Relaxed structures from a DFT study of interstitial O in amorphous In-Ga-Zn oxide (In:Ga:Zn = 4:1:1)

They can include metastable forms and reference structures, such as a clean host or a free molecule. Learned potentials proposed many of the starting structures, and made any amorphous part.

A periodic cell (Ga12In48O102Zn12), relaxed in r2SCAN:
174
Lattice="13.1748 0 0 0 13.1748 0 0 0 13.1748" pbc="T T T"
In 1.143 4.124 0.039
In 8.84 5.06 0.07
O 1.962 10.698 0.141
Zn 9.017 1.558 0.17
O 10.054 3.202 0.322
In 4.722 4.865 0.486
Ga 1.425 6.957 0.49
Ga 11.497 10.087 0.546
In 5.499 12.402 0.638
O 1.879 2.194 0.71
O 12.685 8.661 0.669
O 9.701 10.132 0.807
O 2.531 5.437 0.953
O 9.951 6.767 1.011
Zn 0.716 11.97 1.081
O 3.935 8.498 1.265
Ga 6.531 2.15 1.457
O 7.607 11.946 1.549
O 7.551 8.343 1.617
Ga 3.078 10.099 1.55
O 5.492 3.537 1.924
In 11.22 2.568 1.968
O 12.369 10.891 1.96
O 4.547 11.12 2.008
O 5.44 0.778 2.066
O 8.138 4.999 2.13
O 4.909 6.167 2.206
O 1.395 7.63 2.164
O 8.215 2.061 2.267
O 12.986 3.575 2.396
Ga 0.269 9.118 2.428
In 5.615 8.201 2.533
O 10.724 0.679 2.597
In 8.485 10.265 2.631
In 1.242 1.989 2.724
O 0.665 13.136 2.728
In 8.833 6.881 2.803
O 1.714 10.334 2.804
In 2.967 6.601 3.04
In 8.564 0.265 3.24
In 6.272 4.902 3.279
O 3.137 2.44 3.41
Zn 8.88 3.646 3.415
In 11.662 12.231 3.434
Ga 4.528 1.265 3.609
O 6.562 9.791 3.621
O 9.365 8.682 3.809
O 9.632 11.676 3.854
O 10.656 3.198 4.002
O 12.66 8.596 3.994
In 5.406 11.481 3.963
O 6.816 6.933 4.055
In 1.666 11.988 4.233
O 3.771 12.808 4.241
O 4.105 7.967 4.291
O 9.927 5.981 4.37
O 1.908 5.529 4.453
O 6.946 12.727 4.45
In 12.471 4.17 4.561
O 0.761 2.634 4.771
O 7.63 4.188 4.775
O 5.564 2.062 4.86
O 4.753 4.749 4.879
In 2.858 3.718 4.992
In 11.131 7.507 4.965
In 7.594 8.63 5.117
O 12.771 11.485 5.066
O 8.863 1.045 5.321
O 2.195 10.443 5.638
In 5.209 6.594 5.71
In 0.283 9.515 5.724
O 1.688 0.243 5.808
O 12.431 5.843 5.81
Zn 8.969 12.123 5.797
Zn 6.093 3.684 5.919
Zn 8.651 5.579 5.888
In 3.756 9.162 6.138
O 8.107 10.35 6.106
O 4.89 11.03 6.094
In 6.751 0.916 6.19
In 10.069 2.428 6.199
Ga 0.493 1.575 6.287
O 5.895 8.479 6.534
O 11.439 8.878 6.494
In 3.497 12.664 6.546
O 12.052 0.685 6.639
O 12.016 3.186 6.585
In 1.506 6.086 6.584
O 8.764 7.588 6.599
O 2.146 4.092 6.845
O 6.694 5.675 6.984
O 3.582 7.048 6.987
O 0.868 7.978 6.993
O 9.469 4.278 7.202
O 4.952 0.627 7.329
O 10.25 11.547 7.344
In 12.262 11.933 7.257
In 9.568 9.506 7.375
O 7.693 12.635 7.357
O 6.595 2.738 7.534
In 6.497 10.93 7.487
In 11.712 4.861 7.783
O 0.214 10.344 7.954
In 7.153 7.551 8.066
O 9.841 1.44 8.202
O 0.884 1.721 8.167
O 3.347 9.354 8.322
O 2.509 12.136 8.295
In 12.401 8.197 8.361
Zn 4.871 2.123 8.525
In 7.627 4.315 8.484
O 0.616 5.54 8.537
In 11.89 1.618 8.695
O 7.616 9.549 8.743
Ga 1.933 10.433 8.736
Zn 9.128 12.537 8.703
Ga 3.909 7.647 8.777
In 1.46 3.626 8.869
O 11.274 6.465 8.887
O 10.455 8.846 9.111
O 3.417 3.111 9.251
O 8.098 6.208 9.376
O 5.728 11.509 9.403
O 12.212 3.518 9.493
O 12.533 12.928 9.522
In 1.428 0.072 9.586
O 5.62 7.765 9.603
O 3.029 6.457 9.77
Ga 9.07 1.758 9.869
O 5.857 4.506 9.921
O 7.961 0.363 10.068
O 0.192 8.293 10.22
O 8.318 3.333 10.293
In 9.864 6.768 10.348
O 5.334 1.377 10.412
O 9.924 11.859 10.41
Ga 6.261 12.967 10.396
In 1.068 6.446 10.526
In 6.328 9.848 10.549
O 1.763 10.953 10.537
In 3.8 4.658 10.591
O 10.69 1.601 10.802
In 10.275 9.923 10.783
In 6.491 6.187 11.011
O 1.887 1.344 11.087
O 1.675 4.505 11.12
In 6.451 2.962 11.395
In 11.305 3.497 11.448
In 11.437 12.845 11.503
Zn 3.761 1.481 11.749
O 4.605 9.723 11.702
O 8.195 9.832 11.672
O 10.488 5.321 11.784
In 0.714 9.595 11.822
Zn 3.343 11.225 11.77
O 8.184 6.818 11.931
O 10.585 8.154 11.853
O 11.968 10.663 12.011
O 6.528 12.006 12.003
O 4.665 6.287 12.094
O 4.356 3.319 12.209
O 1.999 7.894 12.205
Zn 3.984 8.077 12.437
O 3.911 12.888 12.532
Ga 0.842 1.378 12.592
O 12.776 2.784 12.681
O 6.86 4.608 12.666
In 8.461 11.724 12.715
O 13.092 13.036 12.822
O 0.059 5.981 12.856
O 7.097 1.64 12.952
O 9.922 13.102 13.003
Zn 11.546 6.861 13.072
In 8.785 8.349 13.119

A periodic cell (Ga12In48O102Zn12), relaxed in r2SCAN:
174
Lattice="13.1748 0 0 0 13.1748 0 0 0 13.1748" pbc="T T T"
In 8.919 4.996 0.24
O 1.965 10.679 0.196
Zn 9.094 1.561 0.313
O 10.079 3.233 0.32
In 1.048 4.176 0.264
Ga 1.342 7.022 0.5
In 4.6 4.867 0.567
Ga 11.488 10.064 0.594
O 1.901 2.233 0.722
O 12.593 8.58 0.748
O 9.808 6.804 0.96
O 9.724 10.047 0.956
O 2.484 5.517 1.06
Zn 0.772 12.012 1.058
O 4.036 8.514 1.234
Ga 6.499 1.979 1.504
O 4.334 11.24 1.615
O 7.592 8.316 1.739
Ga 2.977 9.949 1.655
In 11.455 2.598 1.803
O 5.584 3.517 1.849
O 12.469 10.881 1.939
O 7.71 11.96 1.879
O 1.508 7.819 2.118
O 5.426 0.693 2.227
O 8.16 4.982 2.222
O 8.229 2.018 2.29
O 4.913 6.141 2.253
O 0.029 3.631 2.366
O 10.863 0.71 2.488
Ga 0.234 9.158 2.504
In 5.651 8.193 2.572
O 0.806 13.138 2.698
In 1.319 1.98 2.768
In 8.635 10.253 2.783
In 8.829 6.881 2.868
In 2.956 6.621 3.044
O 1.789 10.253 3.02
In 5.755 11.866 3.104
In 8.748 0.318 3.335
In 6.285 4.849 3.296
In 11.798 12.296 3.404
O 3.178 2.486 3.451
Zn 8.919 3.593 3.472
O 6.506 9.901 3.575
Ga 4.492 1.24 3.724
O 10.764 3.301 3.652
O 9.373 8.649 3.939
O 9.799 11.723 3.937
O 12.658 8.559 4.048
O 6.809 6.921 4.108
O 3.93 12.661 4.212
O 4.112 7.996 4.269
In 1.81 11.99 4.269
O 9.92 5.948 4.436
O 1.941 5.565 4.483
O 7.081 12.723 4.488
In 12.416 4.067 4.611
O 7.659 4.158 4.82
O 0.753 2.595 4.874
O 4.802 4.742 4.894
O 12.978 11.532 4.874
O 5.485 2.066 4.995
In 2.875 3.745 5.034
In 11.173 7.422 5.017
In 7.506 8.668 5.124
O 8.883 1.115 5.407
O 1.914 0.326 5.747
In 5.178 6.577 5.742
O 12.51 5.777 5.822
In 0.086 9.667 5.769
Zn 8.95 12.074 5.793
Zn 8.61 5.593 5.944
Zn 6.132 3.695 5.989
In 3.841 9.238 6.051
O 8.069 10.328 6.146
O 2.117 10.459 6.088
In 6.737 0.867 6.18
Ga 0.541 1.388 6.343
O 4.853 11.023 6.38
O 5.885 8.445 6.539
O 11.385 8.816 6.51
In 9.836 2.445 6.561
O 11.794 3.139 6.553
In 1.499 6.177 6.574
O 8.681 7.568 6.643
In 3.609 12.684 6.62
O 12.191 0.503 6.942
O 2.494 4.32 6.919
O 3.522 7.196 6.934
O 0.839 8.073 7.036
O 6.647 5.646 7.082
O 10.175 11.476 7.268
O 9.384 4.355 7.358
In 9.547 9.444 7.383
O 7.654 12.635 7.42
O 5.031 0.645 7.452
O 6.734 2.743 7.568
In 6.515 10.894 7.556
In 11.762 4.819 7.782
O 13.168 10.354 7.961
O 0.903 1.948 8.081
In 7.118 7.517 8.106
In 11.948 11.988 8.14
Ga 1.824 10.451 8.191
O 9.914 1.343 8.399
In 12.408 8.243 8.401
O 2.596 12.148 8.401
O 0.612 5.451 8.541
O 3.374 9.445 8.505
Zn 5.068 2.194 8.556
In 7.628 4.352 8.64
O 11.214 6.531 8.626
Ga 3.85 7.666 8.739
Zn 9.087 12.518 8.677
In 12.07 1.71 8.81
In 1.713 3.667 8.776
O 7.648 9.512 8.8
O 10.458 8.895 9.183
O 3.563 3.057 9.446
O 5.535 7.737 9.524
O 11.965 3.622 9.567
O 8.111 6.307 9.608
O 5.736 11.409 9.56
O 2.959 6.429 9.684
O 12.793 13.114 9.797
O 10.519 11.875 9.923
O 5.893 4.576 9.994
Zn 3.806 10.878 9.957
Ga 9.088 1.603 10.06
In 1.674 12.884 10.149
In 10.022 6.855 10.213
O 8.084 0.083 10.314
O 8.336 3.215 10.348
O 1.668 10.719 10.26
O 5.554 1.473 10.403
O 13.122 8.123 10.39
Ga 6.257 12.963 10.507
In 1.037 6.389 10.558
In 3.818 4.774 10.693
In 6.532 9.661 10.669
In 10.235 10.055 10.832
O 1.72 1.617 10.993
O 10.708 1.586 10.976
In 6.461 6.308 11.082
Zn 3.685 1.759 11.168
O 3.556 12.745 11.226
O 1.714 4.566 11.3
In 6.517 3.077 11.521
In 11.201 3.55 11.513
O 4.536 9.807 11.576
In 11.465 12.862 11.599
O 8.348 10.324 11.731
O 10.362 5.421 11.764
O 10.311 8.171 11.849
In 0.787 9.605 11.754
O 7.002 8.058 11.944
O 4.563 6.264 12.139
O 11.957 10.653 12.063
O 4.446 3.355 12.229
O 1.999 7.891 12.203
O 6.204 12.183 12.211
Zn 4.004 8.115 12.434
Ga 0.841 1.517 12.577
O 7.05 4.896 12.59
O 12.659 2.816 12.845
In 4.266 11.593 12.771
O 0.053 13.071 12.766
O 7.21 1.733 12.992
O 13.133 5.992 12.992
In 8.105 11.978 12.994
O 9.844 13.039 12.989
Zn 11.46 6.97 13.089
In 8.628 8.469 13.131

A periodic cell (Ga12In48O103Zn12), relaxed in r2SCAN:
175
Lattice="13.1748 0 0 0 13.1748 0 0 0 13.1748" pbc="T T T"
Zn 11.5 7.18 0.007
In 8.928 5.082 0.242
O 2.031 10.63 0.18
O 10.845 12.482 0.194
O 10.081 3.323 0.376
In 0.97 4.227 0.357
Ga 1.378 6.998 0.463
In 4.568 4.856 0.599
Ga 11.452 10.428 0.574
O 1.861 2.315 0.694
O 12.517 8.807 0.696
O 9.601 13.096 0.651
O 9.83 6.859 0.993
O 9.709 10.078 1.014
Zn 0.903 12.117 0.952
O 2.498 5.538 1.072
O 3.954 8.401 1.305
Ga 6.515 1.978 1.515
O 4.366 11.115 1.643
In 11.512 2.696 1.746
Ga 2.953 9.898 1.681
O 5.598 3.508 1.85
O 7.584 8.33 1.759
O 12.577 11.028 1.931
O 7.536 11.859 1.99
O 1.365 7.772 2.088
O 8.166 5.006 2.232
O 5.505 0.663 2.292
O 4.923 6.12 2.28
O 8.223 2.017 2.352
O 0.041 3.767 2.362
Ga 0.181 9.201 2.446
O 1.672 13.019 2.433
O 12.31 0.947 2.479
In 5.646 8.158 2.596
In 1.194 1.849 2.709
In 8.615 10.24 2.826
In 8.825 6.904 2.899
In 2.93 6.705 3
O 1.815 10.097 3.092
In 5.658 11.765 3.199
In 6.295 4.84 3.309
In 8.378 0.301 3.398
O 3.108 2.425 3.412
In 11.796 12.36 3.401
Zn 8.918 3.605 3.458
O 10.727 3.161 3.638
O 6.466 9.834 3.644
Ga 4.441 1.215 3.714
O 9.788 11.944 3.82
O 12.589 8.63 4.011
O 9.353 8.676 3.989
O 6.826 6.894 4.141
In 1.915 11.928 4.181
O 4.114 7.981 4.299
O 4.016 12.619 4.295
O 9.93 5.949 4.445
O 1.955 5.632 4.457
In 12.351 4.008 4.593
O 6.992 12.573 4.644
O 0.72 2.594 4.831
O 13.045 11.569 4.798
In 2.828 3.77 4.908
O 7.685 4.142 4.853
O 4.809 4.711 4.888
O 5.508 2.025 4.96
In 11.213 7.409 5.013
In 7.474 8.659 5.168
O 8.78 1.077 5.465
O 1.969 0.292 5.648
In 0.098 9.695 5.73
O 12.488 5.717 5.813
In 5.134 6.549 5.762
Zn 8.917 12.125 5.841
Zn 8.57 5.628 5.948
Zn 6.112 3.65 5.968
In 3.82 9.219 6.081
O 2.116 10.459 6.119
In 6.639 0.818 6.248
Ga 0.591 1.311 6.207
O 8.071 10.343 6.16
In 1.483 6.167 6.536
O 11.377 8.829 6.493
O 4.827 10.998 6.46
In 9.615 2.505 6.605
O 11.633 3.106 6.587
O 5.863 8.431 6.572
O 8.656 7.57 6.676
In 3.561 12.643 6.669
O 12.224 0.445 6.791
O 2.552 4.354 6.823
O 3.497 7.204 6.961
O 0.791 8.048 6.984
O 6.605 5.65 7.104
O 10.159 11.495 7.256
O 9.322 4.414 7.399
In 9.546 9.444 7.377
O 4.946 0.667 7.489
O 7.602 12.634 7.52
O 6.757 2.732 7.564
In 6.504 10.868 7.596
In 11.707 4.82 7.782
O 0.913 1.992 7.901
O 13.151 10.358 7.946
In 7.083 7.522 8.136
In 11.948 12.008 8.085
Ga 1.799 10.468 8.237
O 9.904 1.328 8.449
In 12.396 8.264 8.388
O 2.518 12.178 8.441
In 12.079 1.784 8.501
O 0.58 5.341 8.528
Zn 5.087 2.216 8.573
In 1.809 3.641 8.633
O 11.226 6.539 8.648
O 3.331 9.439 8.558
In 7.567 4.388 8.666
Zn 9.068 12.489 8.72
Ga 3.818 7.661 8.772
O 7.64 9.514 8.837
O 10.451 8.921 9.183
O 3.604 3.118 9.428
O 11.764 3.52 9.547
O 8.086 6.33 9.628
O 5.503 7.749 9.564
O 5.7 11.399 9.606
O 12.773 0.085 9.664
O 2.913 6.392 9.663
O 10.539 11.896 9.904
O 5.868 4.604 10.026
Zn 3.773 10.853 10.012
Ga 9.026 1.576 10.072
In 10.008 6.868 10.223
O 8.285 3.196 10.333
O 1.629 10.711 10.29
In 1.627 12.869 10.262
O 8.06 0.037 10.396
O 5.555 1.475 10.412
O 13.122 8.098 10.363
In 0.986 6.34 10.539
Ga 6.219 12.949 10.551
In 3.772 4.792 10.744
In 6.521 9.671 10.704
In 10.24 10.08 10.842
O 1.755 1.705 10.867
Zn 3.694 1.765 11.145
In 6.451 6.33 11.12
O 3.542 12.754 11.26
O 10.346 1.501 11.413
O 1.707 4.619 11.425
In 11.642 12.896 11.444
In 6.488 3.105 11.536
In 11.133 3.532 11.504
O 4.537 9.799 11.627
O 10.285 5.398 11.724
O 10.291 8.196 11.842
In 0.745 9.569 11.785
O 8.355 10.408 11.779
O 7.047 8.083 11.957
O 12.02 10.671 11.955
O 4.44 3.352 12.244
O 4.563 6.271 12.17
O 2.001 7.883 12.176
O 6.125 12.206 12.272
O 0.382 13.032 12.446
Ga 0.912 1.622 12.481
Zn 3.983 8.115 12.463
O 7.057 4.905 12.606
O 12.632 2.804 12.778
In 4.177 11.58 12.823
O 7.214 1.727 12.988
O 13.077 6.059 13.017
Zn 9.122 1.707 13.136
In 7.959 11.942 13.127
In 8.656 8.508 13.167

A periodic cell (Ga12In48O103Zn12), relaxed in HSE06:
175
Lattice="13.1748 0 0 0 13.1748 0 0 0 13.1748" pbc="T T T"
Zn 11.492 7.173 0.042
In 8.936 5.062 0.246
O 2.002 10.614 0.176
O 10.823 12.485 0.176
O 10.089 3.307 0.395
In 0.968 4.229 0.381
Ga 1.375 6.991 0.462
In 4.551 4.87 0.601
Ga 11.436 10.409 0.585
O 9.587 13.071 0.586
O 1.844 2.319 0.71
O 12.456 8.789 0.771
O 9.799 6.855 0.982
O 9.666 10.105 0.978
Zn 0.89 12.099 0.957
O 2.497 5.542 1.087
O 3.984 8.443 1.299
Ga 6.509 2.001 1.522
O 4.34 11.149 1.632
O 7.579 8.349 1.741
Ga 2.939 9.908 1.667
In 11.506 2.71 1.772
O 5.598 3.541 1.846
O 12.547 11.029 1.939
O 7.536 11.862 1.995
O 1.409 7.821 2.06
O 8.169 5.029 2.227
O 5.502 0.687 2.303
O 4.917 6.147 2.265
O 8.204 2.011 2.376
O 0.042 3.746 2.376
O 12.271 0.963 2.516
Ga 0.177 9.203 2.461
O 1.615 13.02 2.454
In 5.654 8.176 2.591
In 1.176 1.846 2.715
In 8.601 10.248 2.817
In 8.821 6.926 2.892
In 2.941 6.742 2.989
O 1.808 10.121 3.081
In 5.652 11.779 3.185
In 6.296 4.882 3.288
In 8.366 0.307 3.417
O 3.087 2.404 3.432
In 11.796 12.36 3.406
Zn 8.898 3.609 3.451
O 10.718 3.206 3.639
O 6.456 9.85 3.634
Ga 4.435 1.208 3.73
O 9.786 11.97 3.815
O 12.624 8.607 4.034
O 9.328 8.704 3.965
O 6.824 6.924 4.119
In 1.907 11.928 4.183
O 4.116 7.995 4.295
O 4.009 12.608 4.288
O 1.972 5.663 4.434
O 9.925 6 4.44
In 12.343 3.962 4.626
O 6.973 12.594 4.639
O 0.707 2.564 4.839
O 7.661 4.179 4.825
O 13.039 11.553 4.79
In 2.849 3.811 4.853
O 4.814 4.74 4.862
O 5.478 2.022 4.985
In 11.257 7.384 5.02
In 7.472 8.675 5.16
O 8.77 1.101 5.478
O 1.969 0.248 5.679
In 0.096 9.696 5.744
O 12.493 5.683 5.808
In 5.134 6.56 5.753
Zn 6.116 3.657 5.941
Zn 8.572 5.634 5.94
Zn 8.922 12.128 5.851
In 3.826 9.222 6.071
O 2.114 10.428 6.134
Ga 0.605 1.29 6.217
O 8.076 10.343 6.162
In 6.632 0.825 6.251
In 1.484 6.179 6.502
O 5.862 8.426 6.55
O 11.371 8.81 6.49
O 4.819 10.986 6.502
In 9.618 2.492 6.643
O 11.623 3.102 6.61
O 8.64 7.582 6.668
In 3.565 12.629 6.691
O 12.248 0.432 6.829
O 2.558 4.377 6.761
O 3.498 7.223 6.951
O 0.754 8.023 6.977
O 6.588 5.663 7.1
O 10.164 11.484 7.277
O 9.296 4.4 7.387
In 9.546 9.436 7.368
O 4.947 0.654 7.487
O 7.614 12.637 7.498
O 6.73 2.744 7.556
In 6.518 10.884 7.595
In 11.735 4.806 7.803
O 0.921 2.009 7.895
O 13.148 10.353 7.939
In 7.08 7.522 8.12
In 11.948 11.997 8.107
Ga 1.795 10.462 8.25
In 12.381 8.253 8.388
O 9.927 1.322 8.456
In 12.104 1.774 8.517
O 0.607 5.315 8.513
O 2.532 12.162 8.464
Zn 5.094 2.193 8.591
In 1.86 3.65 8.552
O 3.313 9.432 8.597
In 7.544 4.392 8.65
O 11.251 6.509 8.685
Zn 9.076 12.489 8.724
Ga 3.826 7.663 8.763
O 7.627 9.509 8.813
O 10.445 8.902 9.174
O 3.6 3.129 9.428
O 11.761 3.502 9.55
O 5.51 7.745 9.546
O 8.082 6.328 9.61
O 2.936 6.377 9.646
O 5.742 11.402 9.618
O 12.779 0.081 9.678
O 10.56 11.87 9.92
O 5.861 4.611 10.029
Zn 3.795 10.884 9.998
Ga 9.038 1.593 10.065
In 9.997 6.831 10.226
O 8.254 3.188 10.298
O 13.158 8.085 10.339
O 1.588 10.721 10.284
In 1.631 12.852 10.284
O 8.075 0.055 10.362
O 5.553 1.464 10.436
In 1.018 6.339 10.495
Ga 6.252 12.949 10.572
In 6.532 9.651 10.677
In 3.769 4.791 10.754
In 10.26 10.049 10.839
O 1.788 1.662 10.909
In 6.453 6.327 11.11
Zn 3.708 1.769 11.16
O 3.554 12.692 11.255
O 10.353 1.511 11.405
In 11.638 12.885 11.445
In 6.49 3.125 11.533
In 11.155 3.525 11.51
O 1.716 4.673 11.466
O 4.564 9.798 11.62
O 10.277 5.362 11.719
O 8.366 10.387 11.742
O 10.285 8.166 11.83
In 0.757 9.566 11.766
O 7.063 8.075 11.928
O 12.02 10.629 11.974
O 4.447 3.371 12.246
O 4.573 6.27 12.17
O 1.99 7.886 12.181
O 6.17 12.218 12.295
Ga 0.907 1.618 12.498
Zn 3.983 8.118 12.467
O 0.354 13.039 12.461
O 7.092 4.918 12.576
O 12.647 2.819 12.773
In 4.231 11.56 12.813
O 7.213 1.792 12.999
Zn 9.119 1.699 13.121
O 13.062 6.046 13.102
In 7.988 11.853 13.147
In 8.651 8.486 13.153

A periodic cell (Ga12In48O102Zn12), relaxed in HSE06:
174
Lattice="13.1748 0 0 0 13.1748 0 0 0 13.1748" pbc="T T T"
In 1.125 4.208 0.011
O 1.845 10.655 0.206
In 8.934 4.944 0.286
O 10.135 3.218 0.473
Ga 1.356 7.019 0.472
In 4.586 4.875 0.554
Ga 11.468 10.056 0.609
O 1.803 2.314 0.759
O 12.516 8.549 0.832
O 9.689 10.045 0.95
O 2.468 5.493 1.003
O 9.785 6.785 0.96
Zn 0.693 12.02 1.066
O 4.033 8.565 1.23
Ga 6.607 2.032 1.522
Ga 2.953 9.997 1.591
O 4.308 11.292 1.56
O 7.566 8.319 1.72
O 5.625 3.558 1.816
O 7.698 11.938 1.899
O 12.424 10.867 1.971
O 1.49 7.783 2.102
O 5.481 0.746 2.205
In 11.12 2.55 2.167
O 4.863 6.166 2.229
O 8.159 4.996 2.254
O 8.207 2.06 2.48
Ga 0.228 9.133 2.507
O 12.903 3.473 2.609
In 5.628 8.211 2.568
O 10.777 0.619 2.657
O 0.795 13.146 2.704
In 1.235 1.998 2.77
In 8.599 10.234 2.791
In 8.811 6.903 2.86
In 2.935 6.637 3.046
O 1.793 10.232 2.997
In 5.736 11.883 3.077
In 6.248 4.907 3.273
In 8.69 0.285 3.377
O 3.127 2.464 3.417
In 11.738 12.198 3.48
Zn 8.806 3.62 3.567
O 6.474 9.909 3.562
Ga 4.474 1.242 3.675
O 9.334 8.649 3.932
O 9.743 11.663 3.976
O 6.776 6.952 4.083
O 12.682 8.539 4.072
O 3.938 12.64 4.131
O 10.572 3.15 4.151
In 1.824 11.973 4.213
O 4.095 7.993 4.26
O 9.928 5.973 4.396
O 1.922 5.569 4.465
O 7.021 12.722 4.494
In 12.421 3.981 4.716
O 7.556 4.258 4.853
O 4.766 4.774 4.855
O 13.015 11.487 4.864
O 5.383 2.032 5.034
O 0.819 2.587 4.955
In 2.87 3.749 4.983
In 11.207 7.392 5.008
In 7.485 8.678 5.12
O 8.839 1.067 5.471
O 1.999 0.269 5.696
In 5.159 6.579 5.747
O 12.48 5.724 5.849
In 0.098 9.647 5.789
Zn 8.947 12.068 5.83
Zn 8.61 5.627 5.923
Zn 6.053 3.676 5.958
In 3.846 9.24 6.011
O 2.122 10.418 6.106
In 6.719 0.86 6.182
O 8.066 10.313 6.16
Ga 0.671 1.312 6.343
In 9.875 2.485 6.424
O 4.853 11.001 6.405
O 5.874 8.44 6.518
O 11.372 8.782 6.506
In 1.5 6.175 6.556
O 8.661 7.567 6.63
In 3.638 12.659 6.629
O 11.849 3.089 6.703
O 12.32 0.427 6.908
O 2.571 4.367 6.871
O 3.512 7.248 6.924
O 0.792 8.031 7.037
O 6.589 5.678 7.108
O 9.384 4.353 7.293
O 10.202 11.464 7.29
In 9.547 9.436 7.373
O 7.654 12.623 7.419
O 5.054 0.594 7.482
O 6.693 2.759 7.537
In 6.523 10.902 7.565
In 11.746 4.829 7.823
O 13.167 10.354 7.955
O 1.019 1.928 8.064
In 7.109 7.528 8.092
Ga 1.827 10.473 8.198
In 11.965 11.993 8.177
O 9.999 1.355 8.363
In 12.383 8.258 8.407
O 2.548 12.186 8.372
O 0.635 5.399 8.514
In 12.14 1.763 8.625
Zn 5.095 2.159 8.567
In 7.599 4.375 8.57
O 3.362 9.48 8.575
In 1.805 3.681 8.685
Ga 3.873 7.713 8.724
Zn 9.118 12.527 8.66
O 11.287 6.508 8.756
O 7.649 9.504 8.776
O 10.443 8.886 9.179
O 3.599 3.065 9.437
O 5.55 7.764 9.519
O 11.882 3.563 9.554
O 8.115 6.311 9.57
O 2.996 6.446 9.638
O 5.793 11.408 9.584
O 12.768 0.06 9.803
Ga 9.091 1.675 9.941
O 10.566 11.854 9.93
O 5.903 4.607 9.989
Zn 3.83 10.902 9.991
In 1.678 12.903 10.137
O 8.124 0.138 10.232
O 8.279 3.243 10.238
In 9.99 6.834 10.245
O 1.616 10.776 10.247
O 5.587 1.469 10.434
O 0.011 8.159 10.351
In 1.078 6.429 10.469
Ga 6.332 12.968 10.5
In 6.569 9.641 10.643
In 3.867 4.808 10.65
In 10.265 10.034 10.838
O 1.814 1.548 11.079
In 6.496 6.307 11.076
O 10.432 1.646 11.239
Zn 3.735 1.776 11.16
O 1.772 4.613 11.186
O 3.609 12.656 11.181
In 6.54 3.109 11.509
In 11.224 3.577 11.502
O 4.608 9.823 11.603
In 11.459 12.883 11.565
In 0.802 9.629 11.735
O 8.375 10.311 11.705
O 10.316 5.382 11.784
O 10.32 8.149 11.849
O 7.063 8.048 11.902
O 4.596 6.275 12.131
O 11.966 10.615 12.079
O 4.464 3.391 12.207
O 2.013 7.916 12.194
O 6.325 12.262 12.235
Zn 4.022 8.129 12.441
Ga 0.817 1.52 12.595
O 12.766 2.912 12.638
O 7.11 4.909 12.561
In 4.417 11.632 12.746
O 13.166 13.103 12.781
O 13.153 6.013 12.93
Zn 9.262 1.557 13.003
O 7.346 1.866 13.006
O 9.924 12.916 13.025
Zn 11.463 6.96 13.127
In 8.64 8.437 13.133
In 8.187 11.883 13.058
